Relaxed structures: amorphous Hf50Lu38Al12 oxynitride with 50% N

A learned potential made each cell by melting and quenching, and DFT then relaxed it at 0 K.

A cell of the glass, with its volume free (Al5Hf21Lu16N29O30), relaxed in r2SCAN+rVV10:
101
Lattice="11.0358 0 0 0 11.0358 0 0 0 11.0358" pbc="T T T"
Al 4.591 7.298 0.016
N 0.914 1.118 0.249
O 0.45 8.761 0.299
O 1.562 4.531 0.511
Lu 8.979 5.453 0.458
Hf 7.137 0.902 0.554
Hf 10.08 1.688 0.786
N 4.948 5.577 0.764
N 5.299 8.641 0.999
Lu 1.269 6.791 1.238
N 7.677 10.017 1.224
Lu 9.539 8.645 1.308
Hf 4.439 10.604 1.266
Hf 1.313 10.315 1.375
Lu 1.959 2.65 1.495
Lu 6.306 3.884 1.539
O 5.436 1.366 1.793
N 8.312 1.675 2.097
O 10.167 6.664 2.124
N 10.505 10.655 2.2
N 8.142 4.777 2.344
O 2.713 0.545 2.366
O 2.013 8.689 2.403
O 10.962 2.649 2.453
Al 4.283 5.648 2.514
O 2.562 5.986 2.849
Hf 6.277 8.521 2.835
Hf 8.768 10.895 3.091
N 4.977 4.135 3.221
Al 8.715 6.384 3.197
N 8.393 8.436 3.306
N 5.111 10.062 3.37
O 5.056 6.984 3.497
Lu 4.345 2.086 3.628
Hf 9.114 3.067 3.585
O 2.306 2.876 3.681
Lu 3.081 8.08 4.045
Lu 0.844 1.156 4.14
N 9.66 1.141 4.455
Lu 1.455 4.74 4.485
O 7.564 3.175 4.832
N 8.094 6.056 4.845
Lu 6.084 5.066 4.938
N 10.51 3.868 5.144
Hf 5.558 10.581 5.321
O 2.065 6.715 5.373
O 1.989 9.503 5.368
N 4.064 0.9 5.467
O 6.485 8.719 5.509
Lu 8.514 8.12 5.604
O 5.139 3.19 5.833
O 7.159 0.721 5.895
Al 9.061 0.537 6.037
N 1.538 1.424 6.239
Hf 9.122 4.993 6.237
Al 6.76 2.559 6.36
N 9.655 9.875 6.416
N 2.087 4.18 6.521
O 10.099 6.83 6.582
Hf 3.411 2.575 6.704
N 5.044 6.37 6.721
Lu 0.566 8.359 6.675
Hf 2.74 10.747 6.74
Hf 0.282 2.906 6.971
Hf 3.01 5.979 7.026
N 4.669 9.821 7.134
N 7.39 4.143 7.19
Hf 5.864 8.133 7.393
O 9.544 1.569 7.457
O 7.61 6.996 7.593
O 6.532 1.866 8.143
N 10.166 4.433 8.111
N 1.96 7.288 8.059
N 3.805 1.289 8.34
Hf 6.299 5.402 8.324
N 1.554 10.364 8.439
Hf 5.796 11.034 8.443
Lu 9.536 10.408 8.547
N 7.316 9.672 8.604
N 4.472 4.312 8.68
Lu 9.466 6.791 8.786
O 10.64 8.577 8.802
O 1.228 2.653 8.864
Lu 8.424 3.023 9.032
O 5.593 7.507 9.51
Hf 2.132 0.894 9.615
Hf 4.936 2.557 9.563
Hf 1.632 8.554 9.6
O 7.752 5.187 9.743
Hf 0.256 4.233 9.839
O 8.817 0.911 10.294
O 10.811 6.133 10.419
Lu 3.342 4.997 10.486
N 5.566 10.987 10.466
Hf 6.854 8.986 10.555
O 6.669 2.775 10.662
N 2.807 7.159 10.746
N 9.796 3.464 10.843
O 8.421 7.664 10.771
O 3.47 2.592 10.918
O 2.854 10.275 10.926

A cell of the glass, with its volume free (Al5Hf20Lu16N29O28), relaxed in r2SCAN+rVV10:
98
Lattice="10.9784 0 0 0 10.9784 0 0 0 10.9784" pbc="T T T"
Lu 3.941 2.839 0.148
O 3.048 10.031 0.115
Hf 9.765 10.667 0.133
Hf 6.619 0.122 0.405
N 2.306 4.609 0.468
N 8.137 1.381 0.691
Hf 6.787 7.425 0.848
Al 4.14 8.851 0.853
N 0.217 9.48 1.059
O 5.438 5.983 1.278
N 2.992 7.422 1.285
O 10.935 1.17 1.411
Hf 1.781 10.952 1.404
Hf 0.994 3.006 1.481
N 2.716 1.758 1.906
N 5.62 8.905 2.03
O 5.63 0.575 2.061
O 5.033 3.312 2.06
Hf 1.809 5.937 2.066
Lu 9.623 8.24 2.144
N 7.919 6.369 2.245
O 0.019 6.555 2.572
Lu 8.979 1.859 2.727
Hf 6.297 4.855 2.7
O 10.339 3.632 2.752
N 8.615 10.479 2.805
O 2.694 9.88 2.857
Hf 4.328 1.7 3.151
N 1.919 4.088 3.245
Lu 4.294 7.727 3.449
Hf 6.706 10.134 3.384
O 7.404 3.235 3.715
Lu 9.386 5.559 3.754
O 2.557 6.527 3.894
N 5.178 5.75 4.059
N 9.879 8.121 4.249
O 10.458 1.547 4.378
Lu 10.135 10.452 4.508
Hf 0.535 3.237 4.606
Hf 3.374 4.691 4.648
Lu 0.971 7.76 4.648
Al 2.725 10.23 4.57
N 5.946 0.537 4.681
O 2.953 0.974 4.651
O 4.713 2.994 4.858
Al 6.449 2.295 4.997
O 6.781 8.829 4.994
O 1.121 9.849 5.186
N 3.799 8.992 5.362
O 7.956 6.011 5.548
N 10.356 4.57 5.553
Lu 8.583 8.06 5.907
N 2.075 3.673 6.058
Lu 5.854 6.339 6.082
O 3.605 5.954 6.317
Hf 5.469 9.961 6.265
Hf 2.973 1.81 6.505
O 7.286 2.401 6.504
N 9.66 10.12 6.531
N 1.032 7.384 6.75
Lu 8.279 4.304 6.966
Hf 0.554 5.382 7.029
O 4.515 0.503 7.18
Hf 3.209 7.796 7.329
N 5.318 8.09 7.389
Hf 0.731 9.782 7.398
N 1.571 0.755 7.476
N 5.985 4.759 7.482
O 8.314 8.278 8.021
Lu 3.747 4.632 8.059
O 9.825 5.576 8.052
O 6.758 10.399 8.131
Lu 6.007 2.238 8.274
O 3.735 2.516 8.328
Hf 8.849 10.354 8.29
N 2.414 9.264 8.469
O 1.371 4.349 8.62
Lu 0.748 2.157 8.982
O 3.036 6.529 8.995
Hf 6.453 8.404 9.002
Lu 3.364 0.167 9.113
N 7.684 3.528 9.121
N 10.55 9.402 9.235
N 9.736 1.069 9.338
Al 6.543 4.989 9.303
Lu 9.428 7.141 9.428
N 7.318 6.592 9.921
N 4.895 4.484 10.02
O 5.29 1.075 10.166
Al 0.892 4.928 10.241
Hf 8.974 2.674 10.34
Lu 1.375 8.47 10.346
O 2.088 1.434 10.401
O 0.322 6.578 10.473
N 5.063 8.085 10.458
N 10.794 3.534 10.727
Hf 3.992 6.186 10.772
N 7.959 9.454 10.868

A cell of the glass, with its volume free (Al5Hf20Lu15N28O28), relaxed in r2SCAN+rVV10:
96
Lattice="10.9914 0 0 0 10.9914 0 0 0 10.9914" pbc="T T T"
Lu 7.247 5.458 0.146
Lu 1.189 10.029 0.144
O 8.29 10.532 0.213
Lu 0.505 6.107 0.308
O 9.468 5.121 0.387
N 10.979 1.095 0.467
O 2.919 1.223 0.694
O 5.814 7.005 0.742
N 5.78 0.576 0.866
N 3.437 9.258 0.878
N 0.913 3.775 1.109
O 7.439 3.551 1.16
Lu 9.688 3.108 1.329
Al 10.369 8.527 1.766
Hf 7.421 10.617 2.156
N 0.141 6.945 2.296
O 0.662 9.805 2.296
Hf 4.297 1.027 2.437
O 8.682 1.381 2.538
O 4.982 3.048 2.464
N 9.042 9.436 2.662
Hf 6.919 2.552 2.811
Lu 5.636 7.216 2.833
Lu 2.498 8.929 2.985
O 2.773 2.217 3.248
Hf 1.11 3.292 3.197
O 6.492 9.109 3.208
O 10.197 4.073 3.431
O 7.571 6.545 3.441
Lu 10.338 10.983 3.594
N 6.154 0.807 3.68
N 3.423 10.743 3.794
Hf 0.25 6.082 4.043
O 4.118 8.03 3.989
Hf 3.967 3.843 4.068
N 2.055 4.764 4.252
N 5.1 5.534 4.346
N 7.466 3.422 4.513
Lu 8.497 8.312 4.459
N 0.435 1.774 4.566
O 1.577 7.541 4.672
Lu 5.23 9.854 4.829
Hf 6.996 5.355 4.883
Hf 2.491 1.064 5.134
Hf 9.512 2.839 5.132
N 9.893 6.825 5.387
O 10.036 9.768 5.396
N 4.169 2.475 5.497
Lu 3.427 6.671 5.5
Hf 6.429 1.756 5.73
N 8.449 1.279 5.855
O 7.319 9.079 6.154
Lu 0.441 8.354 6.338
N 2.063 10.175 6.375
O 4.763 8.345 6.497
N 5.334 0.227 6.575
N 9.91 4.098 6.628
N 7.155 6.288 6.726
O 2.146 2.004 7.042
Lu 8.66 10.544 7.021
O 4.111 4.854 7.193
Hf 9.265 5.971 7.238
O 6.135 3.143 7.329
N 2.34 7.331 7.507
Hf 3.987 2.778 7.619
Lu 0.756 3.616 7.695
Hf 6.383 8.028 7.687
Hf 3.269 9.196 7.66
Lu 1.098 0.326 7.981
O 10.237 7.575 8.008
Hf 6.211 4.99 8.198
Al 5.739 0.318 8.283
Hf 3.131 5.88 8.707
N 10.253 10.365 8.675
N 7.471 0.553 8.897
N 5.055 6.754 8.864
O 0.244 2.079 9.038
O 2.572 3.803 9.023
N 8.08 5.387 9.024
O 0.005 5.031 9.147
O 7.972 8.639 9.079
N 4.669 1.52 9.196
Al 9.826 8.643 9.339
N 5.381 9.56 9.336
N 2.465 10.311 9.294
Al 9.444 4.437 9.714
Al 7.187 10.017 9.92
Hf 9.555 0.834 9.963
O 5.814 4.239 10.042
O 8.895 2.78 10.153
Lu 6.531 2.231 10.354
Hf 4.116 10.979 10.531
O 2.763 6.601 10.578
Hf 4.386 7.854 10.662
Hf 1.486 2.382 10.812
N 10.695 8.354 10.921

A cell of the glass, with its volume free (Al5Hf21Lu16N29O30), relaxed in r2SCAN+rVV10:
101
Lattice="11.1123 0 0 0 11.1123 0 0 0 11.1123" pbc="T T T"
Al 3.273 1.937 0.01
Lu 1.034 9.982 0.055
Lu 5.051 5.371 0.517
N 2.787 5.82 0.607
Lu 7.114 2.328 0.809
Hf 5.108 10.587 0.777
Al 9.593 4.317 0.935
Hf 3.063 7.807 1.098
O 8.905 8.615 1.166
N 0.938 8.149 1.266
N 10.951 0.166 1.529
Hf 10.26 7.068 1.482
Hf 7.021 7.588 1.619
N 2.622 2.042 1.754
N 6.237 9.464 1.917
N 8.634 3.207 2.145
O 10.848 5.074 2.14
N 4.894 7.023 2.123
N 5.69 1.102 2.177
Lu 1.85 4.685 2.165
N 5.609 4.155 2.392
O 8.281 6.135 2.497
N 3.168 9.47 2.637
Lu 9.551 9.99 2.849
Hf 1.201 0.926 2.864
Hf 4.332 2.516 2.869
Hf 7.429 4.516 3.357
Hf 1.326 8.647 3.356
Hf 4.973 8.719 3.43
N 10.436 7.848 3.616
O 3.065 3.929 3.75
N 1.963 6.509 3.708
O 0.097 2.275 3.8
O 6.967 7.98 3.804
Hf 9.212 2.229 3.866
Lu 4.59 5.57 3.926
O 0.286 10.35 3.986
N 8.442 0.282 4.117
Hf 6.278 0.805 4.237
Lu 10.692 5.775 4.38
O 7.223 2.659 4.509
O 9.208 4.221 4.68
O 2.026 1.111 4.805
N 4.541 1.832 4.813
O 5.261 10.152 4.929
O 4.487 7.539 5.138
N 6.594 5.364 5.173
O 1.915 8.909 5.444
Hf 7.59 7.184 5.472
Hf 2.529 6.898 5.6
Hf 3.104 3.172 5.779
O 8.447 9.143 5.811
Lu 3.208 10.751 5.764
Lu 10.615 8.518 5.878
O 9.484 1.911 6.019
N 3.533 5.143 5.995
O 9.39 6.595 5.985
Hf 0.45 1.444 6.07
Hf 8.666 0.033 6.241
O 6.728 0.507 6.35
Lu 7.778 3.739 6.402
O 0.688 6.646 6.375
N 1.091 3.27 6.547
Hf 6.156 9.643 6.735
O 10.551 10.512 6.87
Lu 5.169 5.918 7.139
O 6.485 7.672 7.2
N 1.89 0.512 7.417
Lu 0.106 4.971 7.582
O 3.62 2.745 7.731
N 4.556 9.956 7.805
O 6.602 4.666 8.036
O 9.196 4.368 8.071
O 7.725 10.182 8.151
O 7.525 2.174 8.353
Al 0.251 10.906 8.432
N 10.716 1.643 8.598
Hf 1.65 2.49 8.659
Al 9.224 2.733 8.823
Lu 5.2 3.309 9.042
O 1.419 9.589 9.01
Hf 3.061 10.726 9.03
N 1.269 4.42 9.228
N 4.221 6.002 9.172
Hf 6.657 0.501 9.257
Lu 5.119 8.051 9.523
Hf 7.947 5.2 9.875
O 10.362 10.323 9.91
Al 2.74 5.165 9.971
N 1.975 1.025 10.21
N 4.93 1.173 10.287
Lu 8.408 9.501 10.324
O 6.229 9.791 10.277
O 3.64 3.585 10.532
N 9.122 3.25 10.603
O 6.504 4.014 10.69
N 6.707 6.874 10.746
N 7.998 0.542 10.787
N 3.569 9.264 10.798
Lu 10.118 1.235 10.895
N 9.438 5.95 11.069

A cell of the glass, with its volume free (Al5Hf20Lu15N28O28), relaxed in r2SCAN+rVV10:
96
Lattice="10.9067 0 0 0 10.9067 0 0 0 10.9067" pbc="T T T"
N 8.965 1.589 0.13
Hf 1.928 5.479 0.137
N 10.1 6.547 0.193
N 6.38 10.732 0.326
Lu 10.375 3.469 0.44
O 6.791 6.723 0.36
O 0.97 1.89 0.513
N 1.472 9.918 0.461
O 9.438 9.579 0.754
Al 8.389 6.174 0.853
Hf 4.426 2.961 1.039
N 1.634 7.291 1.041
O 6.33 2.608 1.089
N 8.332 4.326 1.096
N 3.604 4.902 1.193
Lu 10.757 0.313 1.44
N 3.664 0.885 1.391
Lu 5.031 6.583 1.529
N 4.027 8.571 1.552
N 0.909 4.572 1.72
Lu 7.709 1.194 1.823
Hf 5.091 10.275 1.893
Hf 0.023 6.403 2.318
Hf 1.985 8.853 2.417
N 8.694 6.633 2.605
Lu 8.76 8.784 2.812
O 6.926 10.102 2.853
O 1.417 10.861 2.987
N 4.259 2.964 3.119
Hf 2.648 4.377 3.228
Hf 8.408 4.662 3.223
Hf 3.061 1.265 3.319
N 0.041 8.332 3.256
N 9.139 2.672 3.43
O 9.428 10.883 3.357
O 5.312 6.547 3.581
O 1.818 6.208 3.79
N 4.436 10.795 3.946
N 1.683 2.753 4.108
O 10.255 5.253 4.212
Al 8.95 1.234 4.527
O 2.372 8.701 4.509
Hf 10.772 3.295 4.609
Lu 0.319 10.198 4.699
Lu 5.422 3.587 4.938
N 7.247 4.846 4.89
Lu 6.436 10.08 4.92
Lu 3.581 6.91 4.977
O 8.069 8.467 4.991
O 3.765 4.8 5.05
Hf 6.717 6.942 5.152
O 7.419 1.112 5.344
Lu 0.39 6.963 5.387
O 10.364 1.188 5.556
N 5.204 8.348 5.641
Hf 3.55 10.016 5.706
N 1.81 0.048 6.181
O 10.842 8.848 6.386
N 10.661 3.528 6.667
O 2.1 6.363 6.703
N 5.019 0.032 6.841
Lu 8.599 4.784 6.876
Hf 1.026 1.737 7.006
O 5.672 2.977 6.97
N 6.983 6.698 7.183
Hf 6.599 1.074 7.266
O 3.076 8.723 7.312
N 10.231 6.213 7.434
Lu 8.821 8.341 7.421
O 2.303 3.147 7.497
Hf 1.001 4.841 7.751
Lu 5.469 8.92 7.805
N 7.454 10.088 7.848
Hf 1.153 9.567 7.874
Al 2.935 7.051 8.243
Lu 4.215 3.621 8.467
O 1.182 0.613 8.709
O 2.768 5.331 8.977
O 10.25 9.437 8.953
N 8.32 4.686 9.074
O 6.645 1.613 9.238
Hf 6.614 6.264 9.223
N 1.621 7.963 9.248
Al 9.664 5.997 9.3
N 4.578 7.398 9.32
O 8.389 7.4 9.317
O 0.326 4.605 9.657
O 3.952 10.35 9.728
O 5.746 4.446 9.831
N 3.957 2.133 10.003
Lu 8.242 10.56 9.968
Al 5.254 0.732 10.082
Hf 7.458 3.311 10.344
Hf 2.367 0.839 10.508
Hf 3.26 8.62 10.495
Hf 0.064 8.429 10.637

A cell of the glass, with its volume free (Al4Hf22Lu16N30O29), relaxed in r2SCAN+rVV10:
101
Lattice="11.12 0 0 0 11.12 0 0 0 11.12" pbc="T T T"
O 9.555 1.635 0.016
Lu 0.546 1.033 0.08
O 9.071 5.501 0.117
O 0.567 5.192 0.166
N 10.987 7.649 0.223
Hf 5.642 2.044 0.33
O 7.086 3.524 0.372
Hf 2.038 3.828 0.418
N 4.938 9.017 0.718
O 10.422 10.318 0.85
O 2.367 8.325 1.024
O 2.065 10.912 1.085
N 4.095 2.953 1.172
N 5.716 6.047 1.154
Al 4.305 4.869 1.301
Hf 6.506 7.878 1.563
Hf 8.79 0.281 1.724
O 1.169 2.397 1.672
Hf 0.578 9.034 1.748
Hf 7.389 4.991 1.836
Lu 10.29 6.086 1.846
N 6.964 1.234 2.074
O 2.831 4.923 2.306
Lu 2.978 1.458 2.395
Hf 3.714 9.029 2.575
N 8.042 6.844 2.724
O 10.901 7.767 3.093
N 8.129 9.874 3.113
N 9.515 4.321 3.198
N 4.164 10.938 3.214
N 9.708 1.228 3.265
N 6.602 3.977 3.334
Hf 6.205 10.803 3.258
O 1.755 9.545 3.369
N 5.659 8.554 3.488
Hf 8.191 2.683 3.61
O 3.119 7.357 3.699
Al 2.74 5.582 3.878
Hf 7.645 8.103 4.274
O 2.585 1.863 4.508
Lu 0.322 2.097 4.517
N 1.158 5.585 4.726
Lu 1.147 8.028 4.798
O 4.176 5.197 4.907
Hf 10.223 5.167 5.002
Lu 8.942 11.081 5.018
Hf 3.999 0.131 5.33
N 6.182 0.116 5.265
Lu 6.387 4.904 5.263
Hf 4.43 7.506 5.317
N 8.091 2.097 5.626
O 10.825 0.532 5.767
N 6.375 7.154 5.865
Lu 3.489 3.299 6.088
N 10.883 3.599 6.13
N 8.547 9.016 6.095
O 10.674 6.881 6.216
N 4.163 9.422 6.168
N 8.417 5.091 6.309
N 2.794 7.155 6.52
N 0.769 9.354 6.717
N 4.338 1.384 6.885
Hf 6.383 1.496 6.915
O 5.663 3.637 6.879
Lu 6.348 9.469 6.85
Hf 9.018 3.292 7.039
Hf 1.408 5.868 6.951
O 1.729 1.625 7.29
Hf 10.123 8.492 7.282
N 2.382 4.263 7.611
Hf 0.481 0.087 7.655
Lu 7.564 6.609 7.712
Lu 2.688 8.919 7.737
Hf 0.793 3.177 8.238
O 10.321 1.698 8.273
N 6.784 11.062 8.279
N 7.693 2.753 8.619
Al 6.118 3.785 8.636
O 5.965 8.378 8.711
O 10.005 10.094 8.739
Lu 3.404 1.473 8.933
O 10.277 4.462 8.925
O 0.827 6.64 8.893
O 9.351 7.293 8.883
O 6.287 5.488 8.964
Lu 8.621 0.703 9.197
N 1.996 10.696 9.195
O 5.047 2.818 9.596
O 3.243 8.105 9.691
Al 10.408 6.058 9.903
N 1.641 2.552 10.018
Hf 6.212 9.904 10.109
Lu 5.034 6.782 10.165
Lu 8.906 3.522 10.394
N 4.691 0.258 10.518
Lu 9.381 8.875 10.516
Hf 1.85 6.888 10.674
Hf 3.164 9.989 10.781
N 3.327 5.468 10.874
O 7.375 8.187 10.908
O 7.913 10.672 10.881
